Relaxed structures from a DFT study of the reaction GeH4(g) + Cl* → H* + GeH3Cl(g) (exchange with a surface group; the two bonds swap partners) at a surface Ge atom next to Ge on Cl-covered Si(001)-2×1

They can include metastable forms and reference structures, such as a clean host or a free molecule. Learned potentials proposed many of the starting structures, and made any amorphous part.

A slab (Cl16Ge3H36Si110), relaxed in r2SCAN+rVV10 with the first 64 atoms held:
165
Lattice="15.3748 0 0 0 15.3748 0 0 0 27.5" pbc="T T F"
H 1.922 0.789 6
H 5.766 0.789 6
H 9.609 0.789 6
H 13.453 0.789 6
H 1.922 3.055 6
H 5.766 3.055 6
H 9.609 3.055 6
H 13.453 3.055 6
H 1.922 4.633 6
H 5.766 4.633 6
H 9.609 4.633 6
H 13.453 4.633 6
H 1.922 6.899 6
H 5.766 6.899 6
H 9.609 6.899 6
H 13.453 6.899 6
H 1.922 8.476 6
H 5.766 8.476 6
H 9.609 8.476 6
H 13.453 8.476 6
H 1.922 10.742 6
H 5.766 10.742 6
H 9.609 10.742 6
H 13.453 10.742 6
H 1.922 12.32 6
H 5.766 12.32 6
H 9.609 12.32 6
H 13.453 12.32 6
H 1.922 14.586 6
H 5.766 14.586 6
H 9.609 14.586 6
H 13.453 14.586 6
Si 1.922 1.922 6.968
Si 5.766 1.922 6.968
Si 9.609 1.922 6.968
Si 13.453 1.922 6.968
Si 1.922 5.766 6.968
Si 5.766 5.766 6.968
Si 9.609 5.766 6.968
Si 13.453 5.766 6.968
Si 1.922 9.609 6.968
Si 5.766 9.609 6.968
Si 9.609 9.609 6.968
Si 13.453 9.609 6.968
Si 1.922 13.453 6.968
Si 5.766 13.453 6.968
Si 9.609 13.453 6.968
Si 13.453 13.453 6.968
Si 0 1.922 8.327
Si 3.844 1.922 8.327
Si 7.687 1.922 8.327
Si 11.531 1.922 8.327
Si 0 5.766 8.327
Si 3.844 5.766 8.327
Si 7.687 5.766 8.327
Si 11.531 5.766 8.327
Si 0 9.609 8.327
Si 3.844 9.609 8.327
Si 7.687 9.609 8.327
Si 11.531 9.609 8.327
Si 0 13.453 8.327
Si 3.844 13.453 8.327
Si 7.687 13.453 8.327
Si 11.531 13.453 8.327
Si 3.874 0 9.684
Si 7.656 0 9.683
Si 11.563 0 9.683
Si 15.345 0 9.684
Si 3.872 3.843 9.682
Si 7.657 3.844 9.684
Si 11.562 3.843 9.684
Si 15.346 3.843 9.682
Si 3.875 7.687 9.686
Si 7.66 7.687 9.688
Si 11.559 7.687 9.688
Si 15.343 7.687 9.686
Si 3.872 11.532 9.682
Si 7.656 11.532 9.683
Si 11.562 11.531 9.683
Si 15.346 11.532 9.682
Si 1.922 0 10.964
Si 9.609 -0.001 10.961
Si 1.922 3.843 10.965
Si 9.609 3.844 10.965
Si 1.922 7.687 10.965
Si 9.609 7.687 10.977
Si 1.922 11.531 10.965
Si 9.609 11.532 10.963
Si 5.764 0 11.118
Si 13.454 0 11.118
Si 5.763 3.84 11.115
Si 13.456 3.84 11.115
Si 5.768 7.687 11.122
Si 13.45 7.687 11.122
Si 5.762 11.535 11.114
Si 13.456 11.535 11.114
Si 1.922 1.922 12.287
Si 9.609 1.919 12.283
Si 1.922 5.765 12.287
Si 9.609 5.759 12.299
Si 1.922 9.61 12.287
Si 9.609 9.616 12.294
Si 1.922 13.453 12.287
Si 9.609 13.454 12.285
Si 5.764 1.921 12.516
Si 13.455 1.921 12.516
Si 5.759 5.758 12.513
Si 13.459 5.758 12.513
Si 5.759 9.617 12.512
Si 13.46 9.617 12.512
Si 5.764 13.454 12.516
Si 13.455 13.454 12.516
Si 0.093 1.922 13.769
Si 3.75 1.922 13.769
Si 7.78 1.914 13.763
Si 11.438 1.914 13.763
Si 7.768 5.722 13.767
Si 11.451 5.722 13.767
Si 0.094 5.764 13.77
Si 3.749 5.764 13.77
Si 0.094 9.61 13.769
Si 3.749 9.611 13.77
Si 7.769 9.653 13.761
Si 11.45 9.653 13.762
Si 0.094 13.453 13.768
Si 3.75 13.453 13.769
Si 7.78 13.46 13.764
Si 11.439 13.46 13.764
Si 0.712 0 14.982
Si 3.131 0 14.982
Si 8.4 0 14.979
Si 10.818 0 14.98
Si 0.712 3.842 14.984
Si 3.131 3.843 14.984
Si 8.398 3.819 14.993
Si 10.82 3.819 14.994
Si 0.713 7.687 14.982
Si 3.131 7.687 14.982
Ge 8.356 7.69 15.001
Ge 10.863 7.69 15.001
Si 0.712 11.532 14.984
Si 3.131 11.532 14.984
Si 8.4 11.553 14.991
Si 10.819 11.553 14.991
Cl 0.008 -0.001 16.916
Cl 3.836 0.001 16.916
Cl 7.695 -0.001 16.913
Cl 11.524 -0.001 16.913
Cl 0.008 3.843 16.917
Cl 3.833 3.844 16.918
Cl 7.673 3.813 16.917
Cl 11.541 3.813 16.919
Cl 0.025 7.687 16.919
Cl 3.82 7.687 16.919
Cl 0.007 11.531 16.917
Cl 3.836 11.532 16.917
Cl 7.694 11.546 16.921
Cl 11.525 11.546 16.922
Cl 7.581 7.706 17.017
Cl 11.634 7.707 17.018
H 9.568 5.765 18.54
Ge 9.687 5.741 20.05
H 10.272 4.408 20.494
H 10.598 6.868 20.511
H 8.31 5.917 20.674

A slab (Cl15Ge2H33Si110), relaxed in r2SCAN+rVV10 with the first 64 atoms held:
160
Lattice="15.3748 0 0 0 15.3748 0 0 0 27.5" pbc="T T F"
H 1.922 0.789 6
H 5.766 0.789 6
H 9.609 0.789 6
H 13.453 0.789 6
H 1.922 3.055 6
H 5.766 3.055 6
H 9.609 3.055 6
H 13.453 3.055 6
H 1.922 4.633 6
H 5.766 4.633 6
H 9.609 4.633 6
H 13.453 4.633 6
H 1.922 6.899 6
H 5.766 6.899 6
H 9.609 6.899 6
H 13.453 6.899 6
H 1.922 8.476 6
H 5.766 8.476 6
H 9.609 8.476 6
H 13.453 8.476 6
H 1.922 10.742 6
H 5.766 10.742 6
H 9.609 10.742 6
H 13.453 10.742 6
H 1.922 12.32 6
H 5.766 12.32 6
H 9.609 12.32 6
H 13.453 12.32 6
H 1.922 14.586 6
H 5.766 14.586 6
H 9.609 14.586 6
H 13.453 14.586 6
Si 1.922 1.922 6.968
Si 5.766 1.922 6.968
Si 9.609 1.922 6.968
Si 13.453 1.922 6.968
Si 1.922 5.766 6.968
Si 5.766 5.766 6.968
Si 9.609 5.766 6.968
Si 13.453 5.766 6.968
Si 1.922 9.609 6.968
Si 5.766 9.609 6.968
Si 9.609 9.609 6.968
Si 13.453 9.609 6.968
Si 1.922 13.453 6.968
Si 5.766 13.453 6.968
Si 9.609 13.453 6.968
Si 13.453 13.453 6.968
Si 0 1.922 8.327
Si 3.844 1.922 8.327
Si 7.687 1.922 8.327
Si 11.531 1.922 8.327
Si 0 5.766 8.327
Si 3.844 5.766 8.327
Si 7.687 5.766 8.327
Si 11.531 5.766 8.327
Si 0 9.609 8.327
Si 3.844 9.609 8.327
Si 7.687 9.609 8.327
Si 11.531 9.609 8.327
Si 0 13.453 8.327
Si 3.844 13.453 8.327
Si 7.687 13.453 8.327
Si 11.531 13.453 8.327
Si 3.874 0 9.684
Si 7.656 0 9.684
Si 11.559 0 9.685
Si 15.344 0 9.684
Si 3.874 3.843 9.683
Si 7.658 3.842 9.683
Si 11.562 3.843 9.685
Si 15.345 3.843 9.683
Si 3.875 7.687 9.685
Si 7.66 7.687 9.686
Si 11.561 7.687 9.686
Si 15.343 7.687 9.685
Si 3.874 11.532 9.683
Si 7.658 11.532 9.683
Si 11.562 11.532 9.685
Si 15.344 11.532 9.683
Si 1.921 0 10.964
Si 9.606 0 10.966
Si 1.921 3.843 10.964
Si 9.609 3.842 10.964
Si 1.922 7.687 10.963
Si 9.612 7.687 10.971
Si 1.921 11.532 10.963
Si 9.609 11.533 10.964
Si 5.765 0 11.119
Si 13.452 0 11.118
Si 5.766 3.84 11.115
Si 13.455 3.843 11.118
Si 5.768 7.687 11.119
Si 13.451 7.687 11.123
Si 5.766 11.534 11.115
Si 13.455 11.532 11.118
Si 1.922 1.922 12.286
Si 9.605 1.922 12.289
Si 1.921 5.765 12.286
Si 9.608 5.761 12.29
Si 1.92 9.609 12.284
Si 9.609 9.614 12.289
Si 1.921 13.453 12.286
Si 9.606 13.453 12.29
Si 5.765 1.921 12.516
Si 13.453 1.921 12.515
Si 5.768 5.76 12.511
Si 13.457 5.763 12.519
Si 5.769 9.615 12.511
Si 13.458 9.612 12.518
Si 5.764 13.454 12.516
Si 13.453 13.454 12.516
Si 0.092 1.921 13.767
Si 3.75 1.922 13.768
Si 7.776 1.917 13.773
Si 11.437 1.916 13.765
Si 11.442 5.729 13.764
Si 0.097 5.768 13.774
Si 3.754 5.762 13.759
Si 7.778 5.75 13.765
Si 0.097 9.607 13.774
Si 3.754 9.614 13.756
Si 7.779 9.624 13.764
Si 11.442 9.647 13.764
Si 0.093 13.453 13.768
Si 3.75 13.453 13.767
Si 7.776 13.456 13.773
Si 11.437 13.46 13.766
Si 0.711 0 14.981
Si 3.13 0 14.981
Si 8.4 -0.001 14.985
Si 10.819 0.001 14.981
Si 0.712 3.842 14.982
Si 3.131 3.845 14.98
Si 8.397 3.838 14.981
Si 10.816 3.825 14.988
Si 0.728 7.687 14.99
Si 3.15 7.689 14.967
Ge 10.818 7.688 15.001
Si 0.714 11.532 14.982
Si 3.133 11.53 14.978
Si 8.396 11.535 14.981
Si 10.816 11.55 14.988
Ge 8.325 7.688 15.055
H 7.801 7.688 16.49
Cl 0.008 0.001 16.916
Cl 3.834 -0.001 16.915
Cl 11.526 0.003 16.914
Cl 0.011 3.838 16.917
Cl 3.833 3.849 16.916
Cl 11.519 3.833 16.921
Cl 7.694 3.889 16.918
Cl 0.055 7.687 16.933
Cl 3.904 7.693 16.887
Cl 0.014 11.534 16.918
Cl 3.841 11.523 16.912
Cl 7.693 11.475 16.919
Cl 11.519 11.543 16.921
Cl 7.7 15.373 16.921
Cl 11.632 7.689 17.011
